Relaxed structures from a DFT study of cyclo[CCCH2CH2CCCH2CH2] adsorbed on Ir(211)

They can include metastable forms and reference structures, such as a clean host or a free molecule. Learned potentials proposed many of the starting structures, and made any amorphous part.

A slab (C8H8Ir72), relaxed in rev-vdW-DF2 with the first 36 atoms held:
88
Lattice="10.5678 0 0 -2.1136 10.3543 0 0 0 25" pbc="T T F"
Ir 9.511 0.863 6
Ir 7.397 2.589 6
Ir 5.284 4.314 6
Ir 3.17 6.04 6
Ir 1.057 7.766 6
Ir -1.057 9.492 6
Ir 3.523 0 6.788
Ir 1.409 1.726 6.788
Ir -0.705 3.451 6.788
Ir 7.75 5.177 6.788
Ir 5.636 6.903 6.788
Ir 3.523 8.629 6.788
Ir 5.988 0.863 7.575
Ir 3.875 2.589 7.575
Ir 1.761 4.314 7.575
Ir -0.352 6.04 7.575
Ir 8.102 7.766 7.575
Ir 5.988 9.492 7.575
Ir 0 0 8.363
Ir 8.454 1.726 8.363
Ir 6.341 3.451 8.363
Ir 4.227 5.177 8.363
Ir 2.114 6.903 8.363
Ir 0 8.629 8.363
Ir 2.466 0.863 9.151
Ir 0.352 2.589 9.151
Ir 8.806 4.314 9.151
Ir 6.693 6.04 9.151
Ir 4.579 7.766 9.151
Ir 2.466 9.492 9.151
Ir 7.045 0 9.938
Ir 4.932 1.726 9.938
Ir 2.818 3.451 9.938
Ir 0.705 5.177 9.938
Ir -1.409 6.903 9.938
Ir 7.045 8.629 9.938
Ir 9.488 0.852 10.716
Ir 7.381 2.568 10.736
Ir 5.275 4.289 10.72
Ir 3.163 6.016 10.713
Ir 1.043 7.745 10.707
Ir -1.079 9.482 10.709
Ir 1.388 1.715 11.447
Ir 5.627 6.88 11.448
Ir 9.847 3.439 11.459
Ir 7.741 5.155 11.459
Ir 3.482 8.587 11.465
Ir 1.377 10.309 11.462
Ir -0.343 6.047 12.239
Ir 5.995 0.875 12.273
Ir 3.896 2.58 12.272
Ir 1.768 4.329 12.266
Ir 8.112 7.772 12.256
Ir 5.979 9.511 12.267
Ir 10.56 0 13.124
Ir 8.453 1.727 13.143
Ir 6.339 3.444 13.15
Ir 4.23 5.162 13.129
Ir 0.018 8.652 13.223
Ir 2.142 6.917 13.268
Ir 2.385 0.907 13.746
Ir 4.649 7.691 13.745
Ir 0.329 2.581 13.79
Ir 8.805 4.307 13.803
Ir 6.695 6.013 13.789
Ir 2.481 9.508 13.786
Ir 2.763 3.389 14.507
Ir 0.668 5.146 14.52
Ir 9.132 6.863 14.505
Ir 7.012 8.564 14.498
Ir 4.804 1.638 14.607
Ir 4.892 10.229 14.574
C 1.377 7.047 15.242
C 0.246 7.991 15.205
C 3.38 9.427 15.773
C 2.287 10.319 15.822
H -0.922 9.536 16.078
H 4.382 7.583 16.178
C -0.002 8.99 16.329
C 2.289 7.073 16.462
C 3.472 8.111 16.524
H 2.76 6.083 16.575
C 1.098 10.065 16.732
H 2.674 0.656 16.892
H -0.23 8.411 17.244
H 1.64 7.214 17.344
H 3.665 8.339 17.59
H 1.519 9.775 17.711

A slab (C8H8Ir72), relaxed in rev-vdW-DF2 with the first 36 atoms held:
88
Lattice="10.5678 0 0 -2.1136 10.3543 0 0 0 25" pbc="T T F"
Ir 9.511 0.863 6
Ir 7.397 2.589 6
Ir 5.284 4.314 6
Ir 3.17 6.04 6
Ir 1.057 7.766 6
Ir -1.057 9.492 6
Ir 3.523 0 6.788
Ir 1.409 1.726 6.788
Ir -0.705 3.451 6.788
Ir 7.75 5.177 6.788
Ir 5.636 6.903 6.788
Ir 3.523 8.629 6.788
Ir 5.988 0.863 7.575
Ir 3.875 2.589 7.575
Ir 1.761 4.314 7.575
Ir -0.352 6.04 7.575
Ir 8.102 7.766 7.575
Ir 5.988 9.492 7.575
Ir 0 0 8.363
Ir 8.454 1.726 8.363
Ir 6.341 3.451 8.363
Ir 4.227 5.177 8.363
Ir 2.114 6.903 8.363
Ir 0 8.629 8.363
Ir 2.466 0.863 9.151
Ir 0.352 2.589 9.151
Ir 8.806 4.314 9.151
Ir 6.693 6.04 9.151
Ir 4.579 7.766 9.151
Ir 2.466 9.492 9.151
Ir 7.045 0 9.938
Ir 4.932 1.726 9.938
Ir 2.818 3.451 9.938
Ir 0.705 5.177 9.938
Ir -1.409 6.903 9.938
Ir 7.045 8.629 9.938
Ir 9.498 0.847 10.719
Ir 7.379 2.574 10.71
Ir 5.282 4.312 10.702
Ir 3.159 6.019 10.71
Ir 1.044 7.75 10.719
Ir -1.07 9.475 10.733
Ir 1.391 1.693 11.458
Ir 9.841 3.434 11.451
Ir 7.734 5.155 11.459
Ir 5.617 6.883 11.459
Ir 3.51 8.604 11.451
Ir 1.381 10.331 11.458
Ir 5.994 0.867 12.247
Ir 1.764 4.321 12.247
Ir 3.871 2.583 12.258
Ir -0.351 6.079 12.27
Ir 8.104 7.769 12.261
Ir 6.026 9.5 12.27
Ir 8.453 1.733 13.123
Ir 6.335 3.442 13.134
Ir 4.219 5.17 13.133
Ir 2.121 6.904 13.123
Ir 10.537 0.003 13.277
Ir 0.01 8.599 13.28
Ir 0.321 2.635 13.768
Ir 8.792 4.29 13.78
Ir 6.644 5.98 13.771
Ir 4.559 7.747 13.781
Ir 2.517 9.47 13.769
Ir 2.492 0.895 13.923
Ir 4.923 1.666 14.505
Ir 2.761 3.43 14.504
Ir 0.663 5.113 14.496
Ir 4.877 10.301 14.496
Ir 9.045 6.769 14.57
Ir 6.937 8.491 14.572
C 0.906 0.076 15.119
C -0.108 9.536 15.121
H 10.215 1.499 16.147
H 1.546 8.612 16.163
C 8.978 7.743 16.293
C 7.909 8.617 16.294
C 0.274 0.624 16.381
C 0.552 9.031 16.387
H 1.075 0.969 17.056
C -0.333 7.937 17.095
H 0.706 9.887 17.067
C 7.852 9.884 17.101
H 0.235 6.999 17.167
H 6.819 10.248 17.192
H -0.574 8.264 18.121
H 8.24 9.71 18.119

A slab (C8H8Ir72), relaxed in rev-vdW-DF2 with the first 36 atoms held:
88
Lattice="10.5678 0 0 -2.1136 10.3543 0 0 0 25" pbc="T T F"
Ir 9.511 0.863 6
Ir 7.397 2.589 6
Ir 5.284 4.314 6
Ir 3.17 6.04 6
Ir 1.057 7.766 6
Ir -1.057 9.492 6
Ir 3.523 0 6.788
Ir 1.409 1.726 6.788
Ir -0.705 3.451 6.788
Ir 7.75 5.177 6.788
Ir 5.636 6.903 6.788
Ir 3.523 8.629 6.788
Ir 5.988 0.863 7.575
Ir 3.875 2.589 7.575
Ir 1.761 4.314 7.575
Ir -0.352 6.04 7.575
Ir 8.102 7.766 7.575
Ir 5.988 9.492 7.575
Ir 0 0 8.363
Ir 8.454 1.726 8.363
Ir 6.341 3.451 8.363
Ir 4.227 5.177 8.363
Ir 2.114 6.903 8.363
Ir 0 8.629 8.363
Ir 2.466 0.863 9.151
Ir 0.352 2.589 9.151
Ir 8.806 4.314 9.151
Ir 6.693 6.04 9.151
Ir 4.579 7.766 9.151
Ir 2.466 9.492 9.151
Ir 7.045 0 9.938
Ir 4.932 1.726 9.938
Ir 2.818 3.451 9.938
Ir 0.705 5.177 9.938
Ir -1.409 6.903 9.938
Ir 7.045 8.629 9.938
Ir 9.489 0.851 10.713
Ir 7.375 2.575 10.721
Ir 5.267 4.294 10.736
Ir 3.164 6.015 10.716
Ir 1.052 7.742 10.709
Ir -1.074 9.473 10.707
Ir 9.843 3.438 11.449
Ir 3.517 8.605 11.447
Ir 1.377 1.677 11.465
Ir 7.729 5.164 11.459
Ir 5.627 6.885 11.459
Ir 1.371 10.313 11.462
Ir 8.106 7.776 12.24
Ir 5.975 0.882 12.272
Ir 3.885 2.597 12.273
Ir 1.782 4.308 12.267
Ir -0.348 6.05 12.256
Ir 6.002 9.501 12.266
Ir 8.438 1.725 13.13
Ir 6.333 3.448 13.149
Ir 4.228 5.176 13.143
Ir 2.114 6.895 13.123
Ir 0.019 8.65 13.221
Ir 0.008 0.03 13.269
Ir 0.265 2.642 13.745
Ir 2.525 9.421 13.745
Ir 2.479 0.88 13.785
Ir 8.779 4.311 13.789
Ir 6.685 6.037 13.803
Ir 4.576 7.741 13.79
Ir 0.647 5.131 14.498
Ir 9.125 6.868 14.505
Ir 7.021 8.585 14.521
Ir 4.881 10.288 14.508
Ir 4.871 1.581 14.608
Ir 2.703 3.388 14.574
C -0.672 8.741 15.204
C -1.824 9.66 15.242
C 3.311 0.854 15.822
C 2.218 1.747 15.772
H 1.082 7.911 16.071
H 0.208 2.354 16.174
C 0.358 8.698 16.327
C 0.135 0.203 16.463
C 0.91 1.572 16.523
H 9.639 0.462 16.582
C 1.184 9.994 16.733
H 2.218 9.661 16.901
H -0.16 8.35 17.241
H -1.704 9.95 17.343
H 1.093 1.81 17.588
H 0.806 10.35 17.709

A slab (C8H8Ir72), relaxed in rev-vdW-DF2 with the first 36 atoms held:
88
Lattice="10.5678 0 0 -2.1136 10.3543 0 0 0 25" pbc="T T F"
Ir 9.511 0.863 6
Ir 7.397 2.589 6
Ir 5.284 4.314 6
Ir 3.17 6.04 6
Ir 1.057 7.766 6
Ir -1.057 9.492 6
Ir 3.523 0 6.788
Ir 1.409 1.726 6.788
Ir -0.705 3.451 6.788
Ir 7.75 5.177 6.788
Ir 5.636 6.903 6.788
Ir 3.523 8.629 6.788
Ir 5.988 0.863 7.575
Ir 3.875 2.589 7.575
Ir 1.761 4.314 7.575
Ir -0.352 6.04 7.575
Ir 8.102 7.766 7.575
Ir 5.988 9.492 7.575
Ir 0 0 8.363
Ir 8.454 1.726 8.363
Ir 6.341 3.451 8.363
Ir 4.227 5.177 8.363
Ir 2.114 6.903 8.363
Ir 0 8.629 8.363
Ir 2.466 0.863 9.151
Ir 0.352 2.589 9.151
Ir 8.806 4.314 9.151
Ir 6.693 6.04 9.151
Ir 4.579 7.766 9.151
Ir 2.466 9.492 9.151
Ir 7.045 0 9.938
Ir 4.932 1.726 9.938
Ir 2.818 3.451 9.938
Ir 0.705 5.177 9.938
Ir -1.409 6.903 9.938
Ir 7.045 8.629 9.938
Ir 9.508 0.862 10.704
Ir 7.392 2.58 10.707
Ir 5.272 4.295 10.715
Ir 3.147 6.025 10.723
Ir 1.051 7.743 10.729
Ir -1.07 9.478 10.702
Ir 1.394 1.7 11.462
Ir 9.837 3.432 11.461
Ir 7.732 5.153 11.455
Ir 5.602 6.881 11.462
Ir 3.502 8.607 11.469
Ir 1.404 10.322 11.483
Ir 5.992 0.862 12.248
Ir 8.103 7.772 12.241
Ir 5.989 9.5 12.236
Ir 3.86 2.606 12.273
Ir 1.764 4.331 12.261
Ir -0.337 6.049 12.271
Ir 6.334 3.44 13.147
Ir 4.239 5.155 13.089
Ir -0.04 8.639 13.082
Ir 8.445 10.349 13.144
Ir 8.447 1.718 13.151
Ir 2.071 6.911 13.297
Ir 2.45 0.862 13.789
Ir 0.339 2.523 13.771
Ir 8.766 4.292 13.784
Ir 6.681 6.019 13.773
Ir 4.633 7.761 13.847
Ir 2.439 9.482 13.896
Ir 4.881 1.66 14.501
Ir 0.573 5.022 14.544
Ir 9.062 6.832 14.494
Ir 7.038 8.569 14.499
Ir 4.913 10.338 14.505
Ir 2.786 3.427 14.584
C 2.276 7.889 15.272
C 3.602 7.449 15.488
H 0.24 8.077 15.926
C 2.757 4.744 16.096
C 1.522 5.351 16.226
H 4.893 4.826 16.261
C 1.227 7.843 16.367
C 4.137 6.819 16.739
C 4.011 5.257 16.758
H 5.206 7.06 16.837
C 1.131 6.479 17.133
H 1.443 8.654 17.087
H 0.092 6.355 17.475
H 3.614 7.252 17.607
H 4.038 4.923 17.811
H 1.768 6.486 18.033
